Relaxed structures from a DFT study of SiMeCl3 adsorbed on TiN(111), with a full layer of NH in the places of the next N

They can include metastable forms and reference structures, such as a clean host or a free molecule. Learned potentials proposed many of the starting structures, and made any amorphous part.

A slab (CCl3H15N48O12SiTi48), relaxed in r2SCAN+rVV10 with the first 48 atoms held:
128
Lattice="10.3475 0 0 -5.1737 8.9612 0 0 0 31" pbc="T T F"
O 1.725 0 5
O 6.898 0 5
O -0.862 1.494 5
O 4.311 1.494 5
O 1.725 2.987 5
O 6.898 2.987 5
O -0.862 4.481 5
O 4.311 4.481 5
O -3.449 5.974 5
O 1.725 5.974 5
O -0.862 7.468 5
O 4.311 7.468 5
Ti 3.449 0 5.95
Ti 8.623 0 5.95
Ti 0.862 1.494 5.95
Ti 6.036 1.494 5.95
Ti -1.725 2.987 5.95
Ti 3.449 2.987 5.95
Ti 0.862 4.481 5.95
Ti 6.036 4.481 5.95
Ti -1.725 5.974 5.95
Ti 3.449 5.974 5.95
Ti -4.311 7.468 5.95
Ti 0.862 7.468 5.95
N 0 0 7.17
N 5.174 0 7.17
N 2.587 1.494 7.17
N 7.761 1.494 7.17
N 0 2.987 7.17
N 5.174 2.987 7.17
N -2.587 4.481 7.17
N 2.587 4.481 7.17
N 0 5.974 7.17
N 5.174 5.974 7.17
N -2.587 7.468 7.17
N 2.587 7.468 7.17
Ti 1.725 0 8.389
Ti 6.898 0 8.389
Ti -0.862 1.494 8.389
Ti 4.311 1.494 8.389
Ti 1.725 2.987 8.389
Ti 6.898 2.987 8.389
Ti -0.862 4.481 8.389
Ti 4.311 4.481 8.389
Ti -3.449 5.974 8.389
Ti 1.725 5.974 8.389
Ti -0.862 7.468 8.389
Ti 4.311 7.468 8.389
N 3.448 0 9.611
N 8.624 0 9.611
N 0.862 1.493 9.611
N 6.036 1.494 9.61
N -1.725 2.988 9.61
N 3.449 2.987 9.61
N 0.862 4.481 9.61
N 6.036 4.482 9.611
N -1.725 5.975 9.611
N 3.45 5.975 9.611
N -4.312 7.468 9.612
N 0.862 7.468 9.61
Ti 0.001 0 10.839
Ti 5.176 0 10.832
Ti 2.587 1.495 10.837
Ti 7.761 1.497 10.832
Ti -0.001 2.99 10.832
Ti 5.173 2.986 10.832
Ti -2.587 4.481 10.836
Ti 2.587 4.479 10.832
Ti 0.001 5.976 10.832
Ti 5.175 5.976 10.84
Ti -2.589 7.469 10.84
Ti 2.587 7.469 10.835
N 6.897 0.001 12.049
N -0.863 1.495 12.048
N 1.725 2.988 12.05
N 6.899 2.987 12.05
N 4.311 4.48 12.049
N 1.724 5.974 12.049
N -0.861 7.468 12.05
N 4.312 1.495 12.05
N -0.862 4.481 12.05
N -3.45 5.977 12.057
N 4.314 7.468 12.056
N -3.451 8.959 12.058
Ti 3.452 0.009 13.281
Ti 8.62 0 13.278
Ti 0.868 1.499 13.279
Ti 6.038 1.498 13.281
Ti -1.72 2.985 13.286
Ti 3.454 2.997 13.286
Ti 0.864 4.484 13.282
Ti 6.042 4.484 13.28
Ti -1.722 5.973 13.281
Ti 3.447 5.982 13.279
Ti -4.31 7.472 13.315
Ti 0.859 7.471 13.285
N -0.002 0.005 14.359
N 5.173 0.001 14.357
N 2.589 1.498 14.354
N 7.762 1.493 14.352
N 0.001 2.985 14.357
N 5.175 2.991 14.357
N -2.585 4.478 14.354
N 2.588 4.483 14.353
N -0.001 5.975 14.356
N 5.171 5.971 14.359
N -2.58 7.469 14.359
N 2.583 7.469 14.351
H 10.264 0.107 15.364
H 2.585 1.497 15.368
H 7.749 1.474 15.366
H -0.004 2.983 15.371
H 5.171 2.973 15.371
H 2.577 4.481 15.367
H 7.759 4.461 15.368
H 5.093 5.857 15.364
H 0.01 5.961 15.371
H -2.484 7.458 15.368
H 2.565 7.459 15.365
H 0.011 8.957 15.371
H -4.283 7.473 16.494
C -4.217 7.476 17.587
Cl 8.596 0.205 17.717
Cl 3.379 5.861 17.714
H -3.682 6.581 17.911
H -3.658 8.357 17.906
Si 4.447 7.499 18.314
Cl 4.513 7.496 20.351

A slab (CCl3H15N48O12SiTi48), relaxed in rev-vdW-DF2 with the first 48 atoms held:
128
Lattice="10.362 0 0 -5.181 8.9737 0 0 0 31.0434" pbc="T T F"
O 1.727 0 5.007
O 6.908 0 5.007
O -0.863 1.496 5.007
O 4.317 1.496 5.007
O 1.727 2.991 5.007
O 6.908 2.991 5.007
O -0.863 4.487 5.007
O 4.317 4.487 5.007
O -3.454 5.982 5.007
O 1.727 5.982 5.007
O -0.863 7.479 5.007
O 4.317 7.479 5.007
Ti 3.454 0 5.958
Ti 8.635 0 5.958
Ti 0.863 1.496 5.958
Ti 6.045 1.496 5.958
Ti -1.727 2.991 5.958
Ti 3.454 2.991 5.958
Ti 0.863 4.487 5.958
Ti 6.045 4.487 5.958
Ti -1.727 5.982 5.958
Ti 3.454 5.982 5.958
Ti -4.317 7.479 5.958
Ti 0.863 7.479 5.958
N 0 0 7.18
N 5.181 0 7.18
N 2.591 1.496 7.18
N 7.772 1.496 7.18
N 0 2.991 7.18
N 5.181 2.991 7.18
N -2.591 4.487 7.18
N 2.591 4.487 7.18
N 0 5.982 7.18
N 5.181 5.982 7.18
N -2.591 7.479 7.18
N 2.591 7.479 7.18
Ti 1.727 0 8.401
Ti 6.908 0 8.401
Ti -0.863 1.496 8.401
Ti 4.317 1.496 8.401
Ti 1.727 2.991 8.401
Ti 6.908 2.991 8.401
Ti -0.863 4.487 8.401
Ti 4.317 4.487 8.401
Ti -3.454 5.982 8.401
Ti 1.727 5.982 8.401
Ti -0.863 7.479 8.401
Ti 4.317 7.479 8.401
N 3.454 0 9.623
N 8.635 0.002 9.623
N 0.863 1.497 9.624
N 6.045 1.496 9.623
N -1.727 2.993 9.625
N 3.454 2.992 9.623
N 0.863 4.487 9.625
N 6.045 4.487 9.624
N -1.726 5.982 9.625
N 3.454 5.983 9.623
N -4.317 7.478 9.623
N 0.863 7.477 9.624
Ti 0.001 0 10.848
Ti 5.182 0.002 10.848
Ti 2.592 1.496 10.848
Ti 5.182 2.992 10.848
Ti 5.182 5.985 10.848
Ti 2.593 7.48 10.848
Ti 7.771 1.495 10.851
Ti 0 2.995 10.856
Ti -2.588 4.488 10.857
Ti 2.594 4.488 10.85
Ti 0 5.982 10.856
Ti -2.591 7.482 10.851
N 6.909 0.002 12.066
N -0.865 1.496 12.067
N 4.318 1.496 12.066
N 1.728 2.994 12.066
N 6.909 2.99 12.068
N -0.863 4.487 12.079
N 4.317 4.487 12.065
N -3.453 5.984 12.068
N 1.728 5.981 12.067
N -0.865 7.479 12.067
N 4.318 7.479 12.066
N -3.453 8.973 12.065
Ti 3.461 -0.001 13.299
Ti 8.641 0.006 13.299
Ti 0.871 1.49 13.286
Ti 6.047 1.503 13.3
Ti -1.724 2.996 13.312
Ti 3.451 2.992 13.297
Ti 0.864 4.49 13.316
Ti 6.035 4.49 13.29
Ti -1.724 5.984 13.311
Ti 3.451 5.987 13.297
Ti -4.316 7.476 13.3
Ti 0.871 7.49 13.287
N 0.003 0.002 14.381
N 5.184 0 14.382
N 2.591 1.494 14.377
N 7.774 1.498 14.387
N 0.003 2.986 14.382
N 5.179 2.994 14.381
N 2.59 4.488 14.383
N 7.765 4.488 14.38
N 0.003 5.989 14.382
N 5.179 5.981 14.382
N -2.588 7.478 14.387
N 2.591 7.481 14.377
H 2.587 1.488 15.4
H 7.761 1.473 15.411
H 0.068 2.866 15.395
H 5.157 2.987 15.405
H 2.618 4.48 15.407
H 7.657 4.481 15.397
H 5.157 5.973 15.405
H 0.066 6.092 15.397
H -2.602 7.488 15.411
H 2.588 7.472 15.4
H -5.176 8.965 15.405
H 0.004 8.969 15.406
H -0.922 4.473 16.528
C -1.01 4.47 17.626
Cl 1.735 2.806 17.798
Cl 1.737 6.133 17.798
H -1.564 3.573 17.94
H -1.566 5.364 17.946
Si 0.672 4.47 18.387
Cl 0.578 4.47 20.436

A slab (CCl3H15N48O12SiTi48), relaxed in vdW-DF2 with the first 48 atoms held:
128
Lattice="10.6041 0 0 -5.3021 9.1834 0 0 0 31.7688" pbc="T T F"
O 1.768 0 5.124
O 7.069 0 5.124
O -0.883 1.531 5.124
O 4.418 1.531 5.124
O 1.768 3.061 5.124
O 7.069 3.061 5.124
O -0.883 4.592 5.124
O 4.418 4.592 5.124
O -3.535 6.122 5.124
O 1.768 6.122 5.124
O -0.883 7.653 5.124
O 4.418 7.653 5.124
Ti 3.534 0 6.098
Ti 8.837 0 6.098
Ti 0.883 1.531 6.098
Ti 6.186 1.531 6.098
Ti -1.768 3.061 6.098
Ti 3.534 3.061 6.098
Ti 0.883 4.592 6.098
Ti 6.186 4.592 6.098
Ti -1.768 6.122 6.098
Ti 3.534 6.122 6.098
Ti -4.418 7.653 6.098
Ti 0.883 7.653 6.098
N 0 0 7.348
N 5.302 0 7.348
N 2.651 1.531 7.348
N 7.953 1.531 7.348
N 0 3.061 7.348
N 5.302 3.061 7.348
N -2.651 4.592 7.348
N 2.651 4.592 7.348
N 0 6.122 7.348
N 5.302 6.122 7.348
N -2.651 7.653 7.348
N 2.651 7.653 7.348
Ti 1.768 0 8.597
Ti 7.069 0 8.597
Ti -0.883 1.531 8.597
Ti 4.418 1.531 8.597
Ti 1.768 3.061 8.597
Ti 7.069 3.061 8.597
Ti -0.883 4.592 8.597
Ti 4.418 4.592 8.597
Ti -3.535 6.122 8.597
Ti 1.768 6.122 8.597
Ti -0.883 7.653 8.597
Ti 4.418 7.653 8.597
N 3.535 0 9.847
N 8.837 0.001 9.847
N 0.884 1.531 9.847
N 6.186 1.531 9.847
N -1.767 3.062 9.849
N 3.535 3.062 9.847
N 0.883 4.592 9.848
N 6.186 4.592 9.847
N -1.767 6.122 9.849
N 3.535 6.122 9.847
N -4.418 7.653 9.847
N 0.883 7.652 9.848
Ti 0 0 11.1
Ti 5.302 0.002 11.1
Ti 2.653 1.531 11.1
Ti 7.952 1.529 11.104
Ti 0 3.064 11.107
Ti 5.303 3.062 11.1
Ti -2.65 4.593 11.108
Ti 2.654 4.593 11.103
Ti 0 6.122 11.108
Ti 5.303 6.124 11.1
Ti -2.652 7.656 11.104
Ti 2.653 7.655 11.101
N 7.07 0.001 12.345
N 4.419 1.53 12.345
N 9.719 1.53 12.345
N 1.768 3.062 12.345
N 7.069 3.06 12.346
N 4.418 4.592 12.343
N -3.535 6.123 12.346
N 1.768 6.121 12.345
N -0.885 7.653 12.346
N 4.419 7.653 12.345
N -3.534 9.182 12.344
N -0.883 4.591 12.355
Ti 8.842 0.006 13.616
Ti 0.89 1.525 13.601
Ti 6.187 1.538 13.615
Ti -1.765 3.066 13.624
Ti 3.531 3.061 13.612
Ti 0.884 4.594 13.629
Ti 6.177 4.594 13.606
Ti -1.765 6.123 13.623
Ti 3.531 6.127 13.612
Ti -4.417 7.651 13.615
Ti 0.89 7.663 13.604
Ti -1.761 9.182 13.615
N 0.002 0.001 14.694
N 5.303 0 14.695
N 2.651 1.528 14.689
N 7.954 1.531 14.699
N 0.002 3.056 14.693
N 5.299 3.062 14.694
N 2.651 4.591 14.694
N 7.946 4.591 14.694
N 0.002 6.127 14.694
N 5.299 6.121 14.695
N -2.65 7.652 14.699
N 2.651 7.655 14.691
H 2.647 1.527 15.708
H 7.944 1.513 15.719
H 0.046 2.966 15.706
H 5.284 3.059 15.714
H 2.677 4.589 15.713
H 7.87 4.589 15.71
H 5.285 6.116 15.714
H 0.043 6.197 15.709
H 2.648 7.647 15.711
H -2.66 7.661 15.719
H -5.297 9.181 15.714
H 0.003 9.178 15.714
H -0.979 4.535 17.019
Cl 1.751 2.806 18.142
C -1.009 4.514 18.11
Cl 1.779 6.175 18.147
H -1.546 3.62 18.435
H -1.542 5.397 18.469
Si 0.725 4.498 18.791
Cl 0.715 4.492 20.864
